Relaxed point defects in In2GeZnN4 (I-4)

Each is one defect in a periodic cell, named by the atoms that it adds and removes. Nearby atoms may have rearranged, and its site needn't be the most stable one. Unless it was free, the lattice is the bulk crystal's, which may come from another functional.

N in place of one Zn atom (Ge8In16N33Zn7, charge +2, atomic moments summing to 0.8 μB), loosely relaxed in r2SCAN:
64
Lattice="-9.5088 0 0 0 -9.5088 0 -4.7544 -4.7544 9.4257" pbc="T T T"
Ge -7.152 -7.153 0.001
In -9.508 -4.767 0.03
Ge -7.162 -2.409 0.044
N -3.449 -8.313 1.031
N -1.46 -1.263 1.049
N -8.184 -8.278 1.109
N -6.123 -6.053 1.14
N -1.393 -6.031 1.106
N -3.436 -3.517 1.111
N -6.113 -1.263 1.13
N -8.23 -3.458 1.205
Zn -7.137 -9.494 2.348
Zn -2.44 -9.508 2.337
In -4.735 -7.164 2.331
In -9.518 -7.13 2.316
Zn -7.114 -4.739 2.334
Zn -2.379 -4.777 2.36
In -4.747 -2.362 2.361
In -9.582 -2.331 2.401
N -3.636 -10.54 3.626
N -5.873 -8.494 3.601
N -10.672 -8.438 3.567
N -8.376 -5.795 3.555
N -3.605 -5.806 3.616
N -5.857 -3.719 3.599
N -8.441 -10.423 3.657
N -10.646 -3.774 3.66
In -7.044 -7.06 4.646
In -7.128 -11.835 4.677
Ge -4.754 -9.505 4.734
Ge -9.628 -9.431 4.732
Ge -9.4 -4.74 4.684
Ge -4.724 -4.744 4.709
In -11.881 -11.872 4.769
In -11.89 -7.162 4.76
N -5.745 -5.856 5.832
N -8.476 -3.586 5.802
N -10.54 -10.56 5.88
N -5.826 -10.587 5.856
N -3.739 -8.394 5.856
N -3.676 -3.679 5.865
N -8.6 -7.995 6.005
N -10.21 -6.079 6.011
N -9.24 -6.902 6.747
In -7.108 -4.707 6.98
Zn -9.519 -11.872 7.065
Zn -4.761 -11.893 7.075
In -11.916 -9.479 7.139
In -7.179 -9.47 7.091
Zn -4.752 -7.129 7.071
In -11.862 -4.83 7.118
N -8.489 -6.254 7.822
N -10.788 -12.909 8.266
N -6.052 -12.938 8.284
N -13.036 -10.881 8.321
N -8.275 -10.845 8.288
N -6.007 -8.173 8.285
N -13.018 -6.132 8.325
N -10.849 -8.199 8.396
In -9.577 -4.814 9.335
Ge -7.162 -11.894 9.392
In -9.569 -9.52 9.409
Ge -7.143 -7.256 9.403
In -4.779 -4.768 9.4

N in place of one Zn atom (Ge8In16N33Zn7, charge +4, atomic moments summing to 0.7 μB), loosely relaxed in r2SCAN:
64
Lattice="-9.5088 0 0 0 -9.5088 0 -4.7544 -4.7544 9.4257" pbc="T T T"
In -9.492 -4.778 0.037
In -4.73 -4.82 0.028
Ge -2.289 -2.543 0.078
Ge -7.207 -2.344 0.099
N -3.444 -8.306 1.027
N -8.168 -8.267 1.103
N -6.116 -6.04 1.138
N -1.385 -6.026 1.106
N -3.43 -3.511 1.13
N -6.091 -1.251 1.122
N -1.413 -1.259 1.083
N -8.212 -3.466 1.207
Zn -7.134 -9.476 2.348
Zn -2.457 -9.517 2.317
In -4.733 -7.167 2.337
In -9.515 -7.135 2.309
Zn -7.096 -4.739 2.343
Zn -2.373 -4.808 2.379
In -4.754 -2.365 2.375
In -9.559 -2.344 2.421
N -10.683 -8.447 3.531
N -3.64 -10.531 3.619
N -8.424 -10.434 3.642
N -5.878 -8.496 3.602
N -8.38 -5.802 3.559
N -3.623 -5.801 3.622
N -10.645 -3.778 3.649
N -5.867 -3.72 3.611
In -7.031 -7.051 4.627
In -11.899 -11.89 4.742
In -7.119 -11.828 4.695
Ge -9.662 -9.481 4.653
Ge -4.758 -9.506 4.733
In -2.395 -7.174 4.72
Ge -9.397 -4.722 4.657
Ge -4.734 -4.741 4.72
N -3.744 -8.377 5.849
N -8.485 -3.598 5.805
N -10.532 -10.571 5.853
N -5.825 -10.574 5.866
N -5.766 -5.859 5.853
N -3.69 -3.67 5.865
N -10.219 -6.119 6.005
N -8.677 -7.938 6.057
N -9.194 -6.82 6.651
In -7.109 -4.686 6.989
Zn -9.511 -11.866 7.055
Zn -4.764 -11.888 7.076
In -11.948 -9.529 7.062
In -7.161 -9.445 7.096
Zn -4.745 -7.123 7.073
In -11.868 -4.792 7.108
N -8.629 -6.297 7.759
N -10.787 -12.883 8.253
N -6.045 -12.943 8.295
N -13.029 -10.872 8.318
N -8.25 -10.848 8.264
N -5.982 -8.165 8.302
N -12.996 -6.123 8.313
N -10.955 -8.342 8.524
In -9.591 -4.759 9.345
Ge -11.897 -11.895 9.422
Ge -7.148 -11.892 9.394
In -4.767 -4.757 9.406

N in place of one Ge atom (Ge7In16N33Zn8, charge +1), loosely relaxed in r2SCAN:
64
Lattice="-9.5088 0 0 0 -9.5088 0 -4.7544 -4.7544 9.4257" pbc="T T T"
Ge -2.365 -7.142 0.013
In -4.757 -4.753 0.033
Ge -7.149 -2.365 0.017
N -8.161 -8.25 1.091
N -6.114 -6.017 1.138
N -3.402 -3.487 1.14
N -1.356 -1.254 1.089
N -3.37 -8.27 1.159
N -1.324 -6.055 1.157
N -8.195 -3.449 1.164
N -6.145 -1.232 1.16
Zn -2.336 -9.557 2.395
Zn -7.174 -9.455 2.392
In -9.488 -7.208 2.402
In -4.753 -7.137 2.368
Zn -7.149 -4.751 2.364
Zn -2.368 -4.759 2.361
In -4.764 -2.369 2.368
In -9.542 -2.299 2.404
N -3.64 -10.525 3.6
N -5.876 -8.491 3.601
N -8.407 -5.791 3.589
N -3.617 -5.801 3.606
N -10.619 -3.717 3.589
N -5.899 -3.706 3.606
N -8.601 -10.324 3.797
N -10.43 -8.685 3.787
In -11.842 -11.842 4.683
In -7.177 -11.837 4.735
N -9.502 -9.513 4.715
Ge -4.756 -9.508 4.723
In -11.843 -7.18 4.733
In -7.182 -7.175 4.682
Ge -9.51 -4.754 4.702
Ge -4.756 -4.756 4.713
N -10.333 -10.428 5.63
N -8.692 -8.595 5.623
N -5.794 -10.614 5.835
N -3.719 -8.399 5.832
N -10.529 -5.874 5.823
N -5.805 -5.896 5.818
N -8.494 -3.633 5.821
N -3.709 -3.613 5.817
Zn -9.463 -11.844 7.029
In -11.81 -9.478 7.018
In -7.211 -9.533 7.02
Zn -9.565 -7.172 7.033
Zn -4.749 -11.872 7.059
Zn -4.76 -7.145 7.061
In -7.141 -4.759 7.054
In -11.881 -4.749 7.055
N -10.751 -12.874 8.264
N -6.025 -12.904 8.283
N -8.254 -10.86 8.33
N -12.959 -10.825 8.262
N -10.772 -8.154 8.335
N -6.063 -8.186 8.263
N -12.999 -6.109 8.286
N -8.274 -6.142 8.262
Ge -11.877 -11.871 9.411
In -4.757 -9.507 9.421
Ge -7.146 -7.146 9.411
In -9.511 -4.753 9.422
In -4.758 -4.752 9.382

N in place of one Ge atom (Ge7In16N33Zn8, charge -1), loosely relaxed in r2SCAN:
64
Lattice="-9.5088 0 0 0 -9.5088 0 -4.7544 -4.7544 9.4257" pbc="T T T"
In -4.781 -9.495 0.04
Ge -2.373 -7.158 0.012
In -9.486 -4.802 0.024
Ge -7.152 -2.395 0.004
Ge -2.381 -2.396 0.001
N -8.161 -8.254 1.086
N -6.11 -6.025 1.122
N -8.159 -3.504 1.144
N -3.41 -3.519 1.13
N -1.357 -1.275 1.103
N -3.39 -8.258 1.163
N -1.321 -6.098 1.168
N -6.174 -1.255 1.159
Zn -2.389 -9.589 2.349
Zn -7.201 -9.469 2.395
In -9.487 -7.255 2.438
In -4.769 -7.141 2.379
Zn -7.143 -4.773 2.372
Zn -2.375 -4.8 2.351
In -9.528 -2.367 2.363
In -4.795 -2.406 2.352
N -3.678 -10.56 3.569
N -5.897 -8.501 3.594
N -8.399 -5.818 3.588
N -3.625 -5.816 3.611
N -10.634 -3.77 3.561
N -5.909 -3.727 3.617
N -8.683 -10.372 3.732
N -10.505 -8.807 3.703
N -9.668 -9.668 4.525
In -7.225 -11.829 4.729
Ge -4.778 -9.537 4.701
In -11.832 -7.213 4.719
Ge -9.524 -4.789 4.688
Ge -4.748 -4.753 4.727
In -11.861 -2.368 4.679
In -7.135 -7.145 4.788
N -10.361 -10.469 5.532
N -5.806 -10.64 5.827
N -3.734 -8.421 5.813
N -10.552 -5.887 5.823
N -8.503 -3.668 5.816
N -3.716 -3.619 5.82
N -5.742 -5.855 5.86
N -8.38 -8.228 5.995
Zn -9.458 -11.86 7.003
In -11.791 -9.509 6.969
In -11.886 -4.747 7.049
Zn -4.753 -11.885 7.051
In -7.146 -9.464 7.064
Zn -4.757 -7.157 7.078
Zn -9.483 -7.114 7.091
In -7.141 -4.783 7.072
N -12.949 -10.847 8.241
N -10.75 -12.883 8.267
N -6.017 -12.914 8.292
N -8.236 -10.88 8.305
N -10.779 -8.163 8.307
N -12.989 -6.113 8.29
N -5.973 -8.18 8.366
N -8.266 -6.07 8.37
Ge -11.878 -11.88 9.402
In -9.508 -9.523 9.416
In -4.762 -4.774 9.402

N in place of one Ge atom (Ge7In16N33Zn8, charge +2, atomic moments summing to 0.7 μB), loosely relaxed in r2SCAN:
64
Lattice="-9.5088 0 0 0 -9.5088 0 -4.7544 -4.7544 9.4257" pbc="T T T"
In -4.775 -9.497 0.024
Ge -2.366 -7.156 0.02
In -9.468 -4.804 0.015
In -4.752 -4.762 0.007
Ge -7.143 -2.387 0.004
Ge -2.378 -2.393 0.013
N -8.156 -8.257 1.065
N -6.112 -6.021 1.119
N -3.4 -3.507 1.14
N -1.346 -1.252 1.125
N -3.401 -8.249 1.16
N -1.317 -6.08 1.169
N -8.141 -3.5 1.153
N -6.151 -1.255 1.156
Zn -2.451 -9.584 2.302
Zn -7.165 -9.452 2.339
Zn -2.379 -4.793 2.349
In -9.554 -2.432 2.302
In -9.465 -7.234 2.385
In -4.778 -7.13 2.369
Zn -7.133 -4.786 2.375
In -4.785 -2.405 2.352
N -3.641 -10.546 3.589
N -5.908 -8.514 3.588
N -8.412 -5.83 3.592
N -3.633 -5.802 3.604
N -10.617 -3.74 3.591
N -5.911 -3.718 3.616
N -8.727 -10.368 3.734
N -10.465 -8.77 3.751
N -9.826 -9.821 4.368
In -2.411 -2.429 4.65
In -7.21 -11.865 4.746
Ge -4.78 -9.535 4.704
In -11.895 -7.178 4.747
In -7.093 -7.113 4.73
Ge -9.517 -4.796 4.706
Ge -4.755 -4.748 4.725
N -10.358 -10.429 5.477
N -5.811 -10.648 5.812
N -3.75 -8.422 5.817
N -10.556 -5.902 5.816
N -8.503 -3.672 5.821
N -3.715 -3.626 5.838
N -5.749 -5.858 5.858
N -8.287 -8.151 6.123
In -11.824 -9.476 6.993
Zn -9.418 -11.921 7.069
Zn -4.757 -11.887 7.062
In -7.077 -9.534 7.127
Zn -4.754 -7.15 7.086
Zn -9.541 -7.076 7.142
In -11.887 -4.765 7.064
In -7.128 -4.767 7.078
N -12.942 -10.841 8.233
N -10.751 -12.89 8.259
N -6.017 -12.907 8.298
N -8.238 -10.873 8.323
N -10.775 -8.168 8.313
N -12.991 -6.12 8.296
N -5.973 -8.171 8.366
N -8.246 -6.079 8.353
Ge -11.868 -11.875 9.394
In -4.758 -4.768 9.38

N in place of one In atom (Ge8In15N33Zn8, charge +2), loosely relaxed in r2SCAN:
64
Lattice="-9.5088 0 0 0 -9.5088 0 -4.7544 -4.7544 9.4257" pbc="T T T"
Ge -7.233 -7.011 0.033
In -4.776 -4.763 0.048
Ge -7.146 -2.387 0.04
Ge -2.385 -2.421 0.023
In -9.485 -4.828 0.149
N -3.463 -8.274 1.113
N -1.367 -1.29 1.149
N -6.174 -6.01 1.171
N -8.157 -3.494 1.165
N -3.379 -3.547 1.169
N -6.16 -1.223 1.163
N -8.671 -8.042 1.408
N -1.031 -6.502 1.388
N -9.811 -7.521 1.985
Zn -2.451 -9.545 2.26
Zn -7.175 -9.511 2.439
In -4.792 -7.131 2.361
Zn -7.179 -4.745 2.446
In -9.518 -2.405 2.383
In -4.755 -2.362 2.381
Zn -2.376 -4.723 2.482
N -10.368 -8.152 3.065
N -8.374 -10.587 3.603
N -3.599 -10.486 3.586
N -5.897 -8.472 3.585
N -3.666 -5.778 3.565
N -8.406 -5.724 3.615
N -10.627 -3.718 3.635
N -5.849 -3.705 3.621
In -11.793 -7.061 4.569
In -7.187 -7.071 4.626
In -11.886 -11.864 4.725
Ge -9.366 -9.525 4.715
Ge -4.746 -9.469 4.696
Ge -9.474 -4.763 4.724
Ge -4.753 -4.758 4.733
In -7.116 -2.412 4.774
N -3.651 -8.324 5.737
N -5.756 -10.592 5.829
N -10.538 -10.527 5.791
N -8.463 -8.368 5.832
N -10.533 -5.886 5.84
N -5.767 -5.895 5.848
N -3.72 -3.628 5.838
N -8.533 -3.597 5.925
Zn -4.758 -11.883 7.049
In -7.161 -4.811 7.042
Zn -9.538 -11.851 7.13
In -7.096 -9.502 7.085
In -11.903 -9.437 7.062
Zn -4.735 -7.156 7.063
Zn -9.523 -7.145 7.081
In -11.901 -4.767 7.057
N -6.009 -12.954 8.281
N -13.056 -10.81 8.289
N -12.997 -6.1 8.336
N -8.255 -6.136 8.336
N -10.9 -12.887 8.398
N -8.186 -10.847 8.397
N -10.771 -8.156 8.35
N -5.975 -8.225 8.391
Ge -7.143 -12.027 9.417
In -9.57 -4.78 9.406
In -4.83 -4.841 9.385

N in place of one In atom (Ge8In15N33Zn8, charge -2), loosely relaxed in r2SCAN:
64
Lattice="-9.5088 0 0 0 -9.5088 0 -4.7544 -4.7544 9.4257" pbc="T T T"
In -9.486 -4.753 0.016
Ge -2.464 -2.424 0.034
Ge -7.054 -2.344 0.09
N -8.72 -0.279 0.371
N -8.092 -8.62 0.88
N -3.441 -8.188 1.096
N -6.24 -6.105 1.101
N -1.338 -6.034 1.099
N -3.516 -3.634 1.075
N -8.145 -3.453 1.129
N -5.983 -1.272 1.192
N -1.715 -1.411 1.307
In -9.491 -7.323 2.156
In -9.525 -2.159 2.175
Zn -2.442 -9.458 2.331
In -4.783 -7.101 2.336
Zn -2.348 -4.754 2.328
Zn -7.027 -9.571 2.43
Zn -7.191 -4.764 2.357
In -4.644 -2.404 2.404
N -8.462 -5.874 3.5
N -10.576 -3.691 3.513
N -8.376 -10.522 3.595
N -10.618 -8.487 3.561
N -5.882 -8.421 3.618
N -3.648 -5.771 3.573
N -5.88 -3.75 3.573
N -3.667 -10.464 3.664
Ge -9.531 -4.772 4.638
In -11.84 -2.355 4.638
Ge -9.493 -9.491 4.695
In -7.16 -7.077 4.729
In -2.382 -7.13 4.671
Ge -4.753 -4.748 4.71
In -7.143 -2.401 4.709
Ge -4.787 -9.453 4.764
N -10.523 -10.603 5.812
N -5.825 -10.589 5.831
N -8.496 -8.368 5.832
N -10.584 -5.854 5.81
N -8.467 -3.714 5.786
N -3.726 -3.589 5.785
N -3.76 -8.301 5.895
N -5.769 -5.848 5.859
Zn -9.455 -11.896 6.986
In -11.909 -9.506 7.029
Zn -9.542 -7.109 7.038
Zn -4.801 -11.896 7.064
In -7.148 -9.481 7.09
In -11.933 -4.715 7.051
Zn -4.782 -7.006 7.195
In -7.078 -4.736 7.166
N -10.7 -12.916 8.213
N -6.076 -12.796 8.236
N -13.006 -10.868 8.267
N -8.314 -10.813 8.278
N -10.841 -8.11 8.272
N -6.006 -8.135 8.338
N -8.281 -6.142 8.275
N -12.942 -5.732 8.708
Ge -11.896 -11.978 9.298
Ge -7.143 -11.867 9.361
In -9.638 -9.561 9.393
In -9.479 -4.753 9.405

N in place of one In atom (Ge8In15N33Zn8, charge +3, atomic moments summing to 0.7 μB), loosely relaxed in r2SCAN:
64
Lattice="-9.5088 0 0 0 -9.5088 0 -4.7544 -4.7544 9.4257" pbc="T T T"
Ge -7.226 -7.015 0.009
In -4.772 -4.765 0.037
Ge -7.15 -2.391 0.031
Ge -2.389 -2.417 0.025
In -9.492 -4.824 0.109
N -3.455 -8.274 1.116
N -1.37 -1.283 1.149
N -6.176 -6.018 1.158
N -8.172 -3.501 1.152
N -3.386 -3.544 1.167
N -6.169 -1.229 1.157
N -8.655 -8.033 1.42
N -1.014 -6.493 1.394
N -9.798 -7.515 1.99
Zn -2.458 -9.551 2.26
In -4.791 -7.136 2.348
Zn -7.183 -9.515 2.423
Zn -7.142 -4.722 2.378
In -9.519 -2.398 2.37
In -4.769 -2.368 2.374
Zn -2.395 -4.717 2.478
N -10.346 -8.124 3.091
N -8.378 -10.587 3.596
N -3.609 -10.5 3.579
N -5.892 -8.487 3.569
N -3.678 -5.777 3.559
N -10.625 -3.723 3.623
N -5.882 -3.723 3.619
N -8.267 -5.613 3.739
In -2.313 -7.068 4.568
In -2.389 -11.863 4.722
Ge -9.375 -9.529 4.705
Ge -4.745 -9.482 4.692
In -7.121 -7.148 4.697
Ge -4.76 -4.763 4.728
In -7.113 -11.899 4.769
Ge -9.538 -4.706 4.789
N -3.659 -8.331 5.734
N -5.76 -10.593 5.83
N -10.537 -10.538 5.784
N -8.475 -8.373 5.832
N -10.54 -5.898 5.834
N -3.728 -3.635 5.826
N -5.776 -5.893 5.851
N -8.517 -3.599 5.923
Zn -4.759 -11.887 7.043
Zn -9.543 -11.844 7.137
In -7.101 -9.512 7.092
In -11.901 -9.442 7.053
Zn -4.736 -7.166 7.067
Zn -9.525 -7.149 7.09
In -11.92 -4.772 7.062
In -7.152 -4.805 7.071
N -5.998 -12.949 8.29
N -13.054 -10.816 8.274
N -10.775 -8.162 8.345
N -13.006 -6.108 8.331
N -8.261 -6.134 8.337
N -10.894 -12.896 8.384
N -8.187 -10.857 8.395
N -5.988 -8.219 8.383
Ge -7.136 -12.025 9.423
In -9.571 -4.78 9.413
In -4.823 -4.84 9.392

N in place of one In atom (Ge8In15N33Zn8, charge +1, atomic moments summing to 0.8 μB), loosely relaxed in r2SCAN:
64
Lattice="-9.5088 0 0 0 -9.5088 0 -4.7544 -4.7544 9.4257" pbc="T T T"
Ge -2.353 -7.268 0.027
In -4.779 -4.778 0.046
Ge -7.15 -2.389 0.033
Ge -2.385 -2.43 0.016
Ge -7.268 -7.04 0.087
In -9.503 -4.839 0.167
N -3.469 -8.283 1.11
N -1.376 -1.308 1.134
N -6.17 -6.011 1.177
N -3.379 -3.56 1.166
N -8.16 -3.494 1.162
N -6.163 -1.223 1.156
N -8.634 -8.08 1.374
N -1.049 -6.484 1.392
N -9.742 -7.451 2.063
Zn -2.401 -9.517 2.277
Zn -7.199 -9.48 2.408
In -4.784 -7.137 2.359
Zn -7.175 -4.744 2.438
In -9.521 -2.397 2.378
In -4.752 -2.361 2.371
Zn -2.348 -4.757 2.463
N -10.403 -8.229 3.083
N -8.382 -10.57 3.592
N -3.602 -10.487 3.576
N -5.898 -8.474 3.583
N -3.655 -5.784 3.571
N -8.398 -5.715 3.625
N -10.627 -3.716 3.633
N -5.849 -3.703 3.621
Ge -9.404 -9.451 4.644
In -11.772 -7.083 4.564
In -7.178 -7.072 4.632
In -11.881 -11.856 4.72
Ge -4.746 -9.474 4.692
Ge -9.482 -4.756 4.729
Ge -4.748 -4.758 4.731
In -7.129 -11.905 4.759
N -3.651 -8.333 5.739
N -5.757 -10.597 5.828
N -10.534 -10.499 5.764
N -8.461 -8.365 5.822
N -10.538 -5.875 5.847
N -5.765 -5.892 5.847
N -3.718 -3.623 5.834
N -8.537 -3.59 5.921
In -7.16 -4.802 7.047
Zn -4.763 -11.887 7.061
Zn -9.541 -11.835 7.13
In -11.909 -9.457 7.069
In -7.115 -9.511 7.077
Zn -4.736 -7.163 7.065
Zn -9.522 -7.148 7.076
In -11.91 -4.764 7.068
N -6.016 -12.963 8.274
N -13.058 -10.819 8.31
N -10.772 -8.163 8.346
N -13.008 -6.108 8.334
N -8.259 -6.142 8.33
N -10.915 -12.88 8.41
N -8.18 -10.859 8.402
N -5.98 -8.24 8.382
In -9.567 -4.772 9.404
In -4.82 -4.819 9.417

N in place of one In atom (Ge8In15N33Zn8, charge -1, atomic moments summing to 0.7 μB), loosely relaxed in r2SCAN:
64
Lattice="-9.5088 0 0 0 -9.5088 0 -4.7544 -4.7544 9.4257" pbc="T T T"
In -9.488 -4.754 0.013
Ge -2.447 -2.408 0.029
Ge -7.075 -2.341 0.105
N -8.635 -0.273 0.418
N -8.117 -8.534 0.868
N -3.439 -8.19 1.103
N -6.238 -6.089 1.098
N -1.33 -6.035 1.101
N -3.497 -3.611 1.08
N -8.161 -3.453 1.136
N -1.638 -1.359 1.238
N -5.991 -1.269 1.193
In -9.509 -7.318 2.183
In -9.545 -2.194 2.217
Zn -2.429 -9.476 2.317
In -4.788 -7.103 2.327
Zn -2.352 -4.758 2.327
Zn -7.037 -9.581 2.435
Zn -7.194 -4.762 2.359
In -4.657 -2.406 2.399
N -8.467 -5.872 3.504
N -10.595 -3.699 3.53
N -8.384 -10.526 3.601
N -10.625 -8.497 3.567
N -5.883 -8.427 3.611
N -3.655 -5.774 3.567
N -5.883 -3.75 3.57
N -3.658 -10.481 3.651
Ge -9.535 -4.773 4.648
Ge -9.498 -9.496 4.704
Ge -4.786 -9.47 4.746
In -7.171 -7.09 4.719
In -2.383 -7.128 4.658
Ge -4.758 -4.751 4.703
In -11.848 -2.361 4.661
In -7.145 -2.404 4.71
N -10.529 -10.603 5.826
N -5.819 -10.596 5.827
N -8.5 -8.37 5.837
N -10.593 -5.858 5.814
N -5.785 -5.849 5.842
N -8.466 -3.715 5.791
N -3.735 -3.602 5.789
N -3.756 -8.314 5.872
Zn -9.451 -11.896 6.994
In -11.907 -9.493 7.034
Zn -9.544 -7.105 7.044
Zn -4.803 -11.901 7.07
In -7.154 -9.498 7.085
Zn -4.853 -7.086 7.11
In -11.922 -4.7 7.052
In -7.075 -4.733 7.169
N -10.692 -12.914 8.22
N -6.056 -12.817 8.259
N -13.003 -10.857 8.259
N -8.311 -10.814 8.291
N -10.855 -8.093 8.282
N -6.013 -8.15 8.332
N -8.276 -6.143 8.271
N -12.918 -5.702 8.71
Ge -11.876 -11.949 9.281
Ge -7.138 -11.874 9.368
In -9.628 -9.54 9.399
In -9.471 -4.757 9.408

Zn in place of one N atom (Ge8In16N31Zn9, charge +1), loosely relaxed in r2SCAN:
64
Lattice="-9.5088 0 0 0 -9.5088 0 -4.7544 -4.7544 9.4257" pbc="T T T"
In -9.483 -4.773 0.002
Ge -2.343 -2.405 0.041
In -0.007 -0.005 0.007
In -4.791 -9.456 0.052
Ge -7.158 -2.416 0.089
N -3.416 -8.183 1.026
N -8.139 -8.263 1.113
N -6.104 -6.027 1.121
N -1.343 -6.016 1.093
N -3.404 -3.519 1.124
N -6.105 -1.278 1.143
N -1.337 -1.277 1.133
N -8.139 -3.555 1.206
Zn -2.486 -9.544 2.221
In -9.532 -7.179 2.305
In -4.709 -7.108 2.317
Zn -2.359 -4.784 2.33
Zn -7.141 -9.512 2.369
Zn -7.106 -4.845 2.421
In -9.511 -2.404 2.358
In -4.779 -2.434 2.352
N -10.807 -8.515 3.404
N -3.622 -10.607 3.55
N -5.755 -8.546 3.515
N -8.432 -10.531 3.583
N -3.64 -5.752 3.588
N -10.582 -3.81 3.584
N -5.899 -3.749 3.631
N -8.386 -6.018 3.787
Ge -9.697 -9.551 4.588
In -7.15 -11.86 4.73
Ge -4.7 -9.588 4.689
In -2.457 -7.173 4.652
Ge -9.47 -4.755 4.737
Ge -4.709 -4.705 4.73
In -2.361 -2.438 4.661
In -6.687 -7.217 4.859
Zn -9.131 -7.452 5.31
N -10.577 -10.693 5.794
N -5.772 -10.627 5.827
N -3.735 -8.423 5.831
N -8.469 -3.657 5.848
N -3.668 -3.622 5.843
N -10.492 -5.966 5.855
N -5.614 -5.782 5.942
In -11.879 -9.546 7.046
In -7.097 -9.304 6.957
Zn -9.496 -11.877 7.054
Zn -4.744 -11.874 7.066
Zn -4.687 -7.157 7.144
In -11.904 -4.766 7.101
In -7.104 -4.757 7.078
Zn -9.679 -6.927 7.562
N -8.197 -10.778 8.183
N -10.766 -12.905 8.285
N -5.99 -12.909 8.288
N -12.989 -10.864 8.304
N -10.824 -8.222 8.374
N -5.956 -8.144 8.371
N -12.967 -6.127 8.362
N -8.202 -6.05 8.395
Ge -7.111 -11.84 9.342
Ge -11.885 -11.891 9.418
In -9.475 -9.558 9.417

Zn in place of one N atom (Ge8In16N31Zn9, charge +3), loosely relaxed in r2SCAN:
64
Lattice="-9.5088 0 0 0 -9.5088 0 -4.7544 -4.7544 9.4257" pbc="T T T"
In -4.73 -4.777 0.024
Ge -2.37 -2.383 0.04
In -4.76 -9.47 0.072
Ge -7.14 -2.405 0.057
N -8.136 -8.273 1.107
N -3.354 -8.225 1.112
N -6.106 -6.032 1.121
N -1.349 -5.992 1.098
N -8.15 -3.564 1.136
N -3.396 -3.5 1.138
N -6.098 -1.283 1.141
N -1.331 -1.266 1.147
In -9.495 -7.127 2.237
Zn -7.122 -9.516 2.337
Zn -2.409 -9.533 2.316
In -4.71 -7.116 2.301
Zn -2.365 -4.764 2.344
In -9.514 -2.458 2.308
Zn -7.094 -4.791 2.359
In -4.751 -2.398 2.364
N -8.367 -10.607 3.543
N -5.791 -8.535 3.533
N -3.597 -10.557 3.596
N -3.648 -5.758 3.579
N -10.606 -3.769 3.603
N -5.875 -3.753 3.606
N -10.568 -8.431 3.674
N -8.417 -5.941 3.735
Ge -9.613 -9.781 4.579
Ge -4.725 -9.558 4.711
In -6.756 -7.081 4.669
In -2.526 -7.13 4.72
Ge -9.492 -4.717 4.742
Ge -4.717 -4.718 4.723
In -7.111 -2.41 4.73
In -2.388 -2.438 4.702
Zn -9.244 -7.434 5.103
N -5.809 -10.609 5.83
N -10.498 -5.957 5.842
N -10.538 -10.693 5.859
N -3.749 -8.429 5.856
N -5.676 -5.819 5.911
N -8.469 -3.65 5.855
N -3.696 -3.642 5.861
In -7.161 -9.437 7.018
Zn -9.484 -11.924 7.109
Zn -4.758 -11.879 7.076
In -11.88 -9.525 7.075
Zn -4.718 -7.152 7.126
In -11.901 -4.767 7.124
In -7.11 -4.748 7.092
Zn -9.643 -6.932 7.472
N -10.756 -12.927 8.313
N -5.992 -12.909 8.302
N -12.99 -10.873 8.29
N -8.235 -10.83 8.262
N -6.043 -8.138 8.295
N -12.983 -6.14 8.341
N -10.788 -8.203 8.351
N -8.21 -6.046 8.38
Ge -11.881 -11.893 9.414
Ge -7.103 -11.863 9.384
In -4.759 -9.518 9.368
In -4.751 -4.77 9.42

Zn in place of one N atom (Ge8In16N31Zn9, charge +5), loosely relaxed in r2SCAN:
64
Lattice="-9.5088 0 0 0 -9.5088 0 -4.7544 -4.7544 9.4257" pbc="T T T"
In -4.76 -9.476 0.007
Ge -7.136 -7.139 0.002
Ge -2.356 -7.118 0.006
Ge -7.114 -2.363 0.007
Ge -2.384 -2.372 0.021
In -9.464 -4.759 0.078
In -4.768 -4.754 0.326
N -8.168 -8.26 1.092
N -3.415 -8.212 1.086
N -1.375 -5.981 1.116
N -8.092 -3.507 1.121
N -6.074 -1.264 1.096
N -1.345 -1.245 1.104
N -6.148 -6.062 1.189
N -3.371 -3.454 1.185
Zn -7.14 -9.511 2.276
Zn -2.419 -9.519 2.262
In -9.497 -7.121 2.292
In -9.526 -2.435 2.275
In -4.737 -7.161 2.372
Zn -7.134 -4.756 2.391
Zn -2.367 -4.753 2.386
In -4.756 -2.335 2.383
N -8.384 -10.549 3.53
N -10.677 -8.423 3.524
N -3.595 -10.493 3.585
N -5.92 -8.527 3.578
N -8.43 -5.804 3.599
N -3.649 -5.77 3.58
N -10.603 -3.718 3.603
N -5.869 -3.717 3.579
Ge -9.731 -9.696 4.367
In -6.947 -6.955 4.537
Ge -4.749 -9.501 4.676
In -2.412 -7.105 4.715
Ge -9.511 -4.76 4.722
Ge -4.741 -4.727 4.692
In -7.152 -2.408 4.693
In -2.423 -2.43 4.662
N -5.749 -10.671 5.773
N -10.509 -10.523 5.845
N -3.796 -8.348 5.797
N -10.535 -5.893 5.832
N -8.48 -3.654 5.821
N -3.72 -3.629 5.832
N -5.752 -5.825 5.85
Zn -9.512 -12.051 7.067
Zn -4.744 -11.943 7.074
In -12.127 -9.499 7.071
Zn -9.427 -9.454 7.13
Zn -4.746 -7.075 7.071
In -11.908 -4.741 7.077
In -7.121 -4.739 7.07
In -6.746 -9.621 7.214
Zn -9.661 -6.846 7.269
N -10.781 -12.905 8.299
N -6.037 -12.883 8.293
N -13.043 -10.886 8.325
N -8.312 -10.76 8.259
N -10.713 -8.277 8.262
N -5.952 -8.106 8.349
N -12.966 -6.129 8.295
N -8.226 -6.093 8.312
In -4.753 -4.757 9.399
